Relaxed point defects in BaLiAgTe2 (I-4m2)

Each is one defect in a periodic cell, named by the atoms that it adds and removes. Nearby atoms may have rearranged, and its site needn't be the most stable one. Unless it was free, the lattice is the bulk crystal's, which may come from another functional.

One Te vacancy (Ag12Ba12Li12Te23), relaxed in r2SCAN+rVV10:
59
Lattice="8.8016 -8.8016 0 -2.2004 -11.0019 -7.3818 -4.4008 30.8055 0" pbc="T T T"
Ba 2.182 -11.004 -7.376
Ba 2.188 -6.642 -7.36
Ba -2.188 6.642 -7.36
Ba -2.182 11.004 -7.376
Ba -2.207 -6.654 -7.3
Ba -2.257 -2.278 -7.313
Ba 2.25 -2.265 -7.317
Ba -2.25 2.265 -7.317
Ba 2.257 2.278 -7.313
Ba 2.207 6.654 -7.3
Ba -2.2 15.403 -7.298
Ba 2.2 11.002 -7.192
Te 0 0 -5.715
Te 4.378 -13.183 -5.39
Te -0.003 -8.83 -5.427
Te 4.359 -8.823 -5.431
Te -0.004 -4.435 -5.424
Te 4.401 -4.401 -5.414
Te 4.443 0.022 -5.431
Te 0.004 4.435 -5.424
Te 0.003 8.83 -5.427
Te -4.378 13.183 -5.39
Te -0.004 13.165 -5.43
Te -4.397 17.64 -5.43
Ag -0.03 -2.138 -3.776
Ag 0.03 2.138 -3.776
Li 6.605 -8.808 -3.739
Li 2.196 0.006 -3.739
Ag 4.399 6.625 -3.672
Li 2.202 8.714 -3.736
Li -2.131 8.802 -3.661
Li -2.129 13.187 -3.658
Li 2.199 13.29 -3.736
Ag 0.002 15.379 -3.672
Li -2.272 17.619 -3.658
Li -2.27 22.003 -3.661
Ag 4.413 -6.623 -3.643
Li 2.188 -4.399 -3.641
Ag 4.389 -2.178 -3.643
Ag 4.545 2.188 -3.566
Li -2.188 4.399 -3.641
Li 2.208 4.425 -3.644
Ag -0.007 6.632 -3.645
Li 2.193 17.579 -3.644
Ag -0.144 19.816 -3.566
Ag -4.394 24.174 -3.645
Ag 0.817 11.004 -3.14
Ag 3.584 11 -3.14
Te -1.907 10.996 -1.951
Te -2.493 19.81 -1.951
Te 6.673 -6.643 -1.936
Te 2.129 -2.159 -1.936
Te 6.587 -2.219 -1.864
Te 2.222 2.183 -1.943
Te 2.204 6.649 -1.865
Te -2.2 15.403 -1.884
Te 2.196 15.355 -1.865
Te 2.179 19.821 -1.943
Te -2.186 24.223 -1.864
